Relaxed structures: P4/mmm NbIr(100) on Fm-3m LaMg3(100)

8 cells of NbIr(100) on 3 of LaMg3(100), with [001] along [001]; the film is strained by −1.8% and −3.2% in the plane and +2.6% along its normal. The learned potential PET-MAD placed the film on the substrate, for up to three pairs of terminations. DFT then relaxed up to 6 Å on each side of the interface, with the rest of the substrate held and the rest of the film rigid, and the same atoms of each slab alone.

The interface (40 Ir, 12 La, 36 Mg and 40 Nb atoms), relaxed in r2SCAN+rVV10:
128
Lattice="5.2818 5.2818 0 -10.5636 5.2818 0 0 0 40.96" pbc="T T F"
La -10.557 5.279 6.758
La -5.276 5.279 6.758
La 0.006 5.279 6.758
Mg -2.644 2.638 7.029
Mg 2.638 2.638 7.029
Mg -2.644 7.92 7.029
Mg -0.003 2.638 8.685
Mg -7.912 5.282 8.686
Mg -2.63 5.282 8.686
Mg 2.652 5.282 8.686
Mg -5.284 7.92 8.685
Mg -0.003 7.92 8.685
Mg -5.278 5.279 10.507
Mg 0.004 5.279 10.507
Mg -5.278 10.561 10.507
La -2.646 2.643 10.557
La 2.636 2.643 10.557
La -2.646 7.924 10.557
Mg -5.282 2.641 12.364
Mg 0 2.641 12.364
Mg -7.923 5.282 12.364
Mg -2.641 5.282 12.364
Mg 2.641 5.282 12.364
Mg -5.282 7.923 12.364
La 0 0 14.231
Mg -2.641 2.641 14.231
Mg 2.641 2.641 14.231
La -5.282 5.282 14.231
La 0 5.282 14.231
Mg -2.641 7.923 14.231
Mg -7.923 5.282 15.97
Mg -5.281 7.923 15.979
Mg -5.029 2.61 16.262
Mg -0.25 2.672 16.26
Mg -2.607 5.032 16.267
Mg 2.607 5.533 16.269
La -7.922 7.917 17.683
La -2.641 7.928 17.684
Mg -5.385 5.386 17.767
Mg -5.178 10.458 17.767
Mg 0.002 5.282 18.639
La -2.636 2.644 18.706
Mg -7.921 5.281 19.608
Mg -5.282 7.922 19.601
Mg 0.408 2.124 19.713
Mg -5.684 3.151 19.713
Mg 3.143 4.874 19.714
Mg -3.146 5.692 19.714
Ir -5.587 5.593 21.089
Ir -7.605 7.602 21.056
Ir -2.957 8.241 21.055
Ir -4.975 10.249 21.088
Ir 0.976 4.294 21.153
Ir -0.978 6.263 21.152
Ir -1.65 1.652 21.306
Ir -3.626 3.63 21.305
Nb -1.287 4 22.431
Nb 1.288 6.562 22.422
Nb -7.922 5.28 22.532
Nb -5.279 7.92 22.531
Nb 0.743 1.927 22.582
Nb -6.023 3.351 22.578
Nb 3.347 4.527 22.574
Nb -3.344 6.034 22.578
Ir -1.659 1.647 24.116
Ir -3.625 3.626 24.116
Ir 0.99 4.291 24.074
Ir -5.613 5.618 24.094
Ir -0.981 6.275 24.074
Ir -7.585 7.585 24.11
Ir -2.974 8.258 24.111
Ir -4.95 10.222 24.094
Nb -1.319 3.959 25.516
Nb -7.923 5.281 25.549
Nb 1.322 6.601 25.518
Nb 0.648 1.986 25.558
Nb -5.929 3.295 25.561
Nb 3.296 4.631 25.56
Nb -3.291 5.927 25.558
Nb -5.279 7.92 25.553
Ir -1.649 1.649 27.02
Ir -3.63 3.63 27.02
Ir 0.992 4.29 27.02
Ir -5.611 5.61 27.02
Ir -0.989 6.27 27.02
Ir -7.591 7.591 27.02
Ir -2.97 8.251 27.02
Ir -4.95 10.232 27.02
Nb 0.661 1.979 28.483
Nb -5.941 3.299 28.483
Nb -1.319 3.96 28.483
Nb 3.302 4.62 28.483
Nb -7.921 5.28 28.483
Nb -3.3 5.94 28.483
Nb 1.322 6.601 28.483
Nb -5.281 7.921 28.483
Ir -1.652 1.647 29.936
Ir -3.632 3.628 29.936
Ir 0.989 4.288 29.936
Ir -5.613 5.608 29.936
Ir -0.992 6.269 29.936
Ir -7.594 7.589 29.936
Ir -2.972 8.249 29.936
Ir -4.953 10.23 29.936
Nb 0.661 1.978 31.414
Nb -5.941 3.298 31.414
Nb -1.32 3.958 31.414
Nb 3.302 4.618 31.414
Nb -7.922 5.279 31.414
Nb -3.301 5.939 31.414
Nb 1.321 6.599 31.414
Nb -5.281 7.92 31.414
Ir -1.652 1.644 32.926
Ir -3.632 3.625 32.926
Ir 0.989 4.285 32.926
Ir -5.613 5.605 32.926
Ir -0.991 6.266 32.926
Ir -7.594 7.586 32.926
Ir -2.972 8.246 32.926
Ir -4.953 10.227 32.926
Nb 0.663 1.976 34.255
Nb -5.939 3.296 34.255
Nb -1.318 3.956 34.255
Nb 3.304 4.616 34.255
Nb -7.92 5.277 34.255
Nb -3.299 5.937 34.255
Nb 1.323 6.597 34.255
Nb -5.279 7.918 34.255

The strained slab of P4/mmm NbIr(100) alone (40 Ir and 40 Nb atoms), relaxed in r2SCAN+rVV10:
80
Lattice="5.2818 5.2818 0 -10.5636 5.2818 0 0 0 26.88" pbc="T T F"
Ir -1.647 1.648 6.991
Ir -3.628 3.629 6.991
Ir 0.994 4.289 6.991
Ir -5.608 5.61 6.991
Ir -0.987 6.27 6.991
Ir -7.589 7.59 6.991
Ir -2.967 8.251 6.991
Ir -4.948 10.231 6.991
Nb 0.664 1.978 8.162
Nb -5.938 3.299 8.162
Nb -1.317 3.959 8.162
Nb 3.305 4.619 8.162
Nb -7.919 5.279 8.162
Nb -3.297 5.94 8.162
Nb 1.324 6.6 8.162
Nb -5.278 7.92 8.162
Ir -1.647 1.648 9.761
Ir -3.627 3.628 9.761
Ir 0.994 4.289 9.761
Ir -5.608 5.609 9.761
Ir -0.987 6.269 9.761
Ir -7.589 7.59 9.761
Ir -2.967 8.25 9.761
Ir -4.948 10.231 9.761
Nb 0.664 1.978 11.198
Nb -5.938 3.299 11.198
Nb -1.316 3.959 11.198
Nb 3.305 4.619 11.198
Nb -7.919 5.279 11.198
Nb -3.297 5.939 11.198
Nb 1.324 6.6 11.198
Nb -5.278 7.92 11.198
Ir -1.646 1.648 12.671
Ir -3.627 3.628 12.671
Ir 0.994 4.289 12.671
Ir -5.608 5.609 12.671
Ir -0.986 6.269 12.671
Ir -7.589 7.59 12.671
Ir -2.967 8.25 12.671
Ir -4.948 10.231 12.671
Nb 0.664 1.978 14.134
Nb -5.938 3.298 14.134
Nb -1.316 3.959 14.134
Nb 3.305 4.619 14.134
Nb -7.919 5.279 14.134
Nb -3.297 5.939 14.134
Nb 1.324 6.599 14.134
Nb -5.278 7.92 14.134
Ir -1.649 1.646 15.588
Ir -3.63 3.627 15.588
Ir 0.992 4.287 15.588
Ir -5.61 5.607 15.588
Ir -0.989 6.267 15.588
Ir -7.591 7.588 15.588
Ir -2.969 8.248 15.588
Ir -4.95 10.229 15.588
Nb 0.664 1.976 17.066
Nb -5.939 3.297 17.066
Nb -1.317 3.957 17.066
Nb 3.305 4.617 17.066
Nb -7.919 5.278 17.066
Nb -3.298 5.938 17.066
Nb 1.324 6.598 17.066
Nb -5.278 7.918 17.066
Ir -1.649 1.643 18.578
Ir -3.63 3.624 18.578
Ir 0.992 4.284 18.578
Ir -5.61 5.604 18.578
Ir -0.989 6.265 18.578
Ir -7.591 7.585 18.578
Ir -2.969 8.245 18.578
Ir -4.95 10.226 18.578
Nb 0.666 1.974 19.907
Nb -5.937 3.295 19.907
Nb -1.315 3.955 19.907
Nb 3.307 4.615 19.907
Nb -7.917 5.276 19.907
Nb -3.296 5.936 19.907
Nb 1.326 6.596 19.907
Nb -5.276 7.916 19.907

The interface (40 Ir, 12 La, 36 Mg and 40 Nb atoms), relaxed in r2SCAN+rVV10:
128
Lattice="5.2818 5.2818 0 -10.5636 5.2818 0 0 0 43.2" pbc="T T F"
Mg -0.004 2.636 7.619
Mg -7.92 5.278 7.618
Mg -2.638 5.278 7.618
Mg 2.643 5.278 7.618
Mg -5.285 7.918 7.619
Mg -0.004 7.918 7.619
La -2.641 2.641 9.589
La 2.641 2.641 9.589
Mg -5.282 5.276 9.561
Mg 0 5.276 9.561
La -2.641 7.923 9.589
Mg -5.282 10.558 9.561
Mg -5.278 2.64 11.429
Mg 0.004 2.64 11.429
Mg -7.918 5.283 11.429
Mg -2.636 5.283 11.429
Mg 2.646 5.283 11.429
Mg -5.278 7.922 11.429
La 0 0 13.246
Mg -2.641 2.641 13.246
Mg 2.641 2.641 13.246
La -5.282 5.282 13.246
La 0 5.282 13.246
Mg -2.641 7.923 13.246
Mg -5.282 2.641 15.114
Mg 0 2.641 15.114
Mg -7.923 5.282 15.114
Mg -2.641 5.282 15.114
Mg 2.641 5.282 15.114
Mg -5.282 7.923 15.114
La -2.638 7.921 16.89
La -2.646 2.648 16.996
Mg -5.278 5.28 16.988
Mg -0.003 5.287 16.987
La -7.914 7.915 17.001
Mg -5.272 10.555 16.986
Mg -0.002 2.635 18.892
Mg -7.899 5.209 18.858
Mg -2.647 5.348 18.86
Mg 2.651 5.285 18.882
Mg -5.21 7.905 18.858
Mg -0.061 7.931 18.858
Mg -2.783 2.789 20.632
Mg -7.774 7.775 20.625
Mg -2.627 7.913 20.705
La -5.273 5.277 20.764
La -0.009 5.298 20.78
La -5.248 10.532 20.782
Ir -5.635 2.82 22.412
Ir -7.704 4.887 22.404
Ir -2.817 5.639 22.398
Ir -4.881 7.712 22.416
Ir 1.08 1.788 22.62
Ir -1.033 3.452 22.611
Ir 3.495 4.206 22.623
Ir 1.838 6.321 22.615
Nb -3.385 3.396 23.792
Nb -7.129 7.129 23.791
Nb -1.226 1.234 23.914
Nb 1.27 4.014 23.903
Nb -5.256 5.262 23.873
Nb -2.617 7.903 23.866
Nb -0.674 5.957 23.973
Nb -4.562 9.854 23.979
Ir -5.584 2.971 25.425
Ir -7.549 4.939 25.431
Ir -2.963 5.587 25.43
Ir -4.929 7.553 25.427
Ir 1.07 1.662 25.459
Ir -1.016 3.586 25.457
Ir 3.627 4.227 25.458
Ir 1.699 6.293 25.457
Nb -1.266 1.275 26.915
Nb -3.287 3.286 26.902
Nb 1.315 3.969 26.916
Nb -5.256 5.261 26.885
Nb -0.633 5.922 26.887
Nb -7.224 7.237 26.904
Nb -2.616 7.903 26.888
Nb -4.6 9.887 26.887
Ir 1.015 1.631 28.364
Ir -5.587 2.952 28.364
Ir -0.965 3.612 28.364
Ir 3.656 4.272 28.364
Ir -7.568 4.932 28.364
Ir -2.946 5.593 28.364
Ir 1.675 6.253 28.364
Ir -4.927 7.573 28.364
Nb -1.296 1.301 29.827
Nb -3.276 3.282 29.827
Nb 1.345 3.942 29.827
Nb -5.257 5.263 29.827
Nb -0.635 5.923 29.827
Nb -7.237 7.243 29.827
Nb -2.616 7.903 29.827
Nb -4.597 9.884 29.827
Ir 1.013 1.629 31.281
Ir -5.589 2.95 31.281
Ir -0.968 3.61 31.281
Ir 3.654 4.27 31.281
Ir -7.57 4.93 31.281
Ir -2.949 5.591 31.281
Ir 1.673 6.251 31.281
Ir -4.929 7.571 31.281
Nb -1.296 1.3 32.759
Nb -3.277 3.28 32.759
Nb 1.345 3.941 32.759
Nb -5.257 5.261 32.759
Nb -0.636 5.921 32.759
Nb -7.238 7.242 32.759
Nb -2.617 7.902 32.759
Nb -4.597 9.883 32.759
Ir 1.013 1.627 34.271
Ir -5.589 2.947 34.271
Ir -0.968 3.607 34.271
Ir 3.654 4.267 34.271
Ir -7.57 4.928 34.271
Ir -2.948 5.588 34.271
Ir 1.673 6.248 34.271
Ir -4.929 7.569 34.271
Nb -1.294 1.298 35.599
Nb -3.275 3.278 35.599
Nb 1.347 3.939 35.599
Nb -5.255 5.259 35.599
Nb -0.634 5.919 35.599
Nb -7.236 7.24 35.599
Nb -2.615 7.9 35.599
Nb -4.595 9.88 35.599

The interface (40 Ir, 12 La, 36 Mg and 40 Nb atoms), relaxed in r2SCAN+rVV10:
128
Lattice="5.2818 5.2818 0 -10.5636 5.2818 0 0 0 40.96" pbc="T T F"
La -10.557 5.279 6.602
La -5.276 5.279 6.602
La 0.006 5.279 6.602
Mg -2.644 2.638 6.873
Mg 2.638 2.638 6.873
Mg -2.644 7.92 6.873
Mg -0.003 2.638 8.529
Mg -7.912 5.282 8.53
Mg -2.63 5.282 8.53
Mg 2.652 5.282 8.53
Mg -5.284 7.92 8.529
Mg -0.003 7.92 8.529
La -2.646 2.643 10.402
La 2.636 2.643 10.402
Mg -5.278 5.279 10.352
Mg 0.004 5.279 10.352
La -2.646 7.924 10.402
Mg -5.278 10.561 10.352
Mg -5.282 2.641 12.209
Mg 0 2.641 12.209
Mg -7.923 5.282 12.209
Mg -2.641 5.282 12.209
Mg 2.641 5.282 12.209
Mg -5.282 7.923 12.209
La 0 0 14.076
Mg -2.641 2.641 14.076
Mg 2.641 2.641 14.076
La -5.282 5.282 14.076
La 0 5.282 14.076
Mg -2.641 7.923 14.076
Mg -0.005 2.639 15.816
Mg 2.643 5.288 15.815
Mg -7.892 5.135 16.045
Mg -2.671 5.441 16.043
Mg -5.13 7.894 16.035
Mg -0.16 7.952 16.031
Mg -0.094 0.092 17.616
La -2.63 2.623 17.615
La 2.611 2.68 17.619
Mg 0.104 5.183 17.613
Mg -5.283 5.287 18.209
La -2.639 7.925 18.249
Mg -0.013 2.618 19.555
Mg -2.108 4.938 19.592
Mg 2.667 5.296 19.558
Mg -8.428 5.64 19.592
Mg 0.347 7.388 19.603
Mg -5.637 8.431 19.601
Nb -2.401 2.415 21.328
Nb 2.378 2.895 21.327
Nb -4.37 4.37 21.325
Nb -0.27 0.265 21.387
Nb 0.32 4.97 21.371
Nb -6.196 6.198 21.365
Nb -3.517 8.807 21.546
Nb -1.715 6.994 21.596
Ir -0.005 2.624 22.706
Ir 2.659 5.288 22.705
Ir -2.004 4.596 22.802
Ir -8.549 5.95 22.799
Ir 0.683 7.285 22.802
Ir -5.943 8.555 22.798
Ir -6.545 4.003 22.913
Ir -4.003 6.548 22.911
Nb -0.321 0.326 24.282
Nb -2.273 2.274 24.286
Nb 2.284 3 24.266
Nb 0.337 4.944 24.258
Nb -3.631 8.914 24.327
Nb -4.25 4.255 24.355
Nb -6.299 6.3 24.361
Nb -1.637 6.92 24.353
Ir 0.009 2.638 25.739
Ir 2.646 5.275 25.732
Ir -6.59 3.964 25.783
Ir -1.965 4.603 25.762
Ir -8.584 5.95 25.758
Ir -3.961 6.593 25.784
Ir 0.68 7.248 25.755
Ir -5.947 8.588 25.753
Nb -0.323 0.325 27.197
Nb -2.304 2.306 27.197
Nb 2.318 2.966 27.197
Nb -4.284 4.287 27.197
Nb 0.337 4.947 27.197
Nb -6.265 6.267 27.197
Nb -1.643 6.928 27.197
Nb -3.624 8.908 27.197
Ir 0.007 2.636 28.66
Ir -6.595 3.957 28.66
Ir -1.974 4.617 28.66
Ir 2.648 5.277 28.66
Ir -8.576 5.937 28.66
Ir -3.954 6.598 28.66
Ir 0.667 7.258 28.66
Ir -5.935 8.578 28.66
Nb -0.324 0.327 30.119
Nb -2.304 2.307 30.119
Nb 2.317 2.967 30.119
Nb -4.285 4.288 30.119
Nb 0.337 4.948 30.119
Nb -6.266 6.269 30.119
Nb -1.644 6.929 30.119
Nb -3.625 8.909 30.119
Ir 0.005 2.634 31.587
Ir -6.597 3.955 31.587
Ir -1.976 4.615 31.587
Ir 2.646 5.275 31.587
Ir -8.578 5.935 31.587
Ir -3.956 6.596 31.587
Ir 0.665 7.256 31.587
Ir -5.937 8.576 31.587
Nb -0.327 0.323 33.153
Nb -2.308 2.304 33.153
Nb 2.314 2.964 33.153
Nb -4.288 4.284 33.153
Nb 0.333 4.944 33.153
Nb -6.269 6.265 33.153
Nb -1.647 6.925 33.153
Nb -3.628 8.906 33.153
Ir 0.001 2.632 34.356
Ir -6.601 3.953 34.356
Ir -1.98 4.613 34.356
Ir 2.642 5.273 34.356
Ir -8.582 5.934 34.356
Ir -3.961 6.594 34.356
Ir 0.661 7.254 34.356
Ir -5.941 8.575 34.356

The strained slab of P4/mmm NbIr(100) alone (40 Ir and 40 Nb atoms), relaxed in r2SCAN+rVV10:
80
Lattice="5.2818 5.2818 0 -10.5636 5.2818 0 0 0 26.88" pbc="T T F"
Nb -0.273 0.291 6.934
Nb -6.279 6.282 6.909
Nb -1.658 6.941 6.961
Nb -2.172 2.172 7.129
Nb 2.393 2.885 7.112
Nb -4.401 4.418 7.103
Nb 0.207 5.088 7.094
Nb -3.636 8.932 7.09
Ir 0.684 7.302 8.349
Ir 0.034 2.658 8.362
Ir -6.606 3.971 8.365
Ir -2.009 4.607 8.352
Ir 2.629 5.251 8.356
Ir -8.576 5.941 8.376
Ir -3.962 6.618 8.37
Ir -5.935 8.585 8.359
Nb -0.339 0.34 9.816
Nb 0.328 4.963 9.848
Nb -6.266 6.278 9.848
Nb -1.634 6.929 9.817
Nb -2.298 2.305 9.866
Nb 2.324 2.968 9.91
Nb -4.298 4.308 9.904
Nb -3.631 8.918 9.895
Ir -0.001 2.641 11.324
Ir -6.601 3.963 11.322
Ir -1.972 4.63 11.322
Ir 2.648 5.292 11.326
Ir -8.583 5.945 11.32
Ir -3.953 6.608 11.322
Ir 0.66 7.262 11.323
Ir -5.935 8.59 11.323
Nb -0.326 0.335 12.753
Nb -2.307 2.315 12.753
Nb 2.315 2.975 12.753
Nb -4.287 4.296 12.753
Nb 0.334 4.956 12.753
Nb -6.268 6.277 12.753
Nb -1.647 6.937 12.753
Nb -3.627 8.918 12.753
Ir 0.004 2.645 14.216
Ir -6.598 3.966 14.216
Ir -1.977 4.626 14.216
Ir 2.645 5.286 14.216
Ir -8.579 5.947 14.216
Ir -3.957 6.607 14.216
Ir 0.664 7.267 14.216
Ir -5.938 8.587 14.216
Nb -0.327 0.336 15.675
Nb -2.308 2.316 15.675
Nb 2.314 2.977 15.675
Nb -4.288 4.297 15.675
Nb 0.333 4.957 15.675
Nb -6.269 6.278 15.675
Nb -1.647 6.938 15.675
Nb -3.628 8.919 15.675
Ir 0.002 2.643 17.143
Ir -6.601 3.964 17.143
Ir -1.979 4.624 17.143
Ir 2.643 5.284 17.143
Ir -8.581 5.944 17.143
Ir -3.96 6.605 17.143
Ir 0.662 7.265 17.143
Ir -5.94 8.585 17.143
Nb -0.33 0.332 18.708
Nb -2.311 2.313 18.708
Nb 2.311 2.973 18.708
Nb -4.291 4.293 18.708
Nb 0.33 4.954 18.708
Nb -6.272 6.274 18.708
Nb -1.651 6.934 18.708
Nb -3.631 8.915 18.708
Ir -0.002 2.642 19.912
Ir -6.605 3.962 19.912
Ir -1.983 4.622 19.912
Ir 2.639 5.282 19.912
Ir -8.585 5.943 19.912
Ir -3.964 6.603 19.912
Ir 0.658 7.263 19.912
Ir -5.944 8.584 19.912
